Relaxed structures: Sc2SiSe

A uniaxial stress strained Sc2SiSe along [11-20]. Positive strain is tensile. Indices refer to the conventional cell of the ordered crystal (R-3m). On the cubic axes of the simpler crystal in which Si and Se aren't told apart, [11-20] is of the type <110>. The atoms and the rest of the lattice relaxed, so that the only stress is the imposed one.

Sc2SiSe (R-3m), -1.5% uniaxial strain along [11-20], relaxed in r2SCAN (VASP):
{"group": "C2/m", "cell": {"a": 6.699, "b": 3.794, "c": 6.841, "beta": 108.77}, "sites": [["Sc", "4i", 0.2461, 0.5, 0.2361], ["Se", "2d", 0, 0.5, 0.5], ["Si", "2a", 0, 0, 0]]}

Sc2SiSe (R-3m), -1.5% uniaxial strain along [11-20], relaxed in PBEsol (VASP):
{"group": "C2/m", "cell": {"a": 6.593, "b": 3.729, "c": 6.766, "beta": 108.54}, "sites": [["Sc", "4i", 0.2475, 0.5, 0.2402], ["Se", "2d", 0, 0.5, 0.5], ["Si", "2a", 0, 0, 0]]}

Sc2SiSe (R-3m), +1.5% uniaxial strain along [11-20], relaxed in r2SCAN (VASP):
{"group": "C2/m", "cell": {"a": 6.644, "b": 3.909, "c": 6.805, "beta": 109.26}, "sites": [["Sc", "4i", 0.2445, 0.5, 0.2356], ["Se", "2d", 0, 0.5, 0.5], ["Si", "2a", 0, 0, 0]]}

Sc2SiSe (R-3m), +1.5% uniaxial strain along [11-20], relaxed in PBEsol (VASP):
{"group": "C2/m", "cell": {"a": 6.523, "b": 3.842, "c": 6.734, "beta": 109.23}, "sites": [["Sc", "4i", 0.2458, 0.5, 0.2396], ["Se", "2d", 0, 0.5, 0.5], ["Si", "2a", 0, 0, 0]]}

Sc2SiSe (R-3m), +3% uniaxial strain along [11-20], relaxed in r2SCAN (VASP):
{"group": "C2/m", "cell": {"a": 6.618, "b": 3.967, "c": 6.788, "beta": 109.47}, "sites": [["Sc", "4i", 0.2437, 0.5, 0.2353], ["Se", "2d", 0, 0.5, 0.5], ["Si", "2a", 0, 0, 0]]}

Sc2SiSe (R-3m), +3% uniaxial strain along [11-20], relaxed in PBEsol (VASP):
{"group": "C2/m", "cell": {"a": 6.49, "b": 3.899, "c": 6.72, "beta": 109.55}, "sites": [["Sc", "4i", 0.2451, 0.5, 0.2395], ["Se", "2d", 0, 0.5, 0.5], ["Si", "2a", 0, 0, 0]]}

Sc2SiSe (R-3m), +3% uniaxial strain along [11-20], other dimensions held, relaxed in r2SCAN (VASP):
{"group": "C2/m", "cell": {"a": 6.671, "b": 3.967, "c": 6.822, "beta": 109.02}, "sites": [["Sc", "4i", 0.2432, 0.5, 0.2346], ["Se", "2d", 0, 0.5, 0.5], ["Si", "2a", 0, 0, 0]]}

Sc2SiSe (R-3m), +3% uniaxial strain along [11-20], other dimensions held, relaxed in PBEsol (VASP):
{"group": "C2/m", "cell": {"a": 6.557, "b": 3.899, "c": 6.749, "beta": 108.89}, "sites": [["Sc", "4i", 0.2445, 0.5, 0.2386], ["Se", "2d", 0, 0.5, 0.5], ["Si", "2a", 0, 0, 0]]}
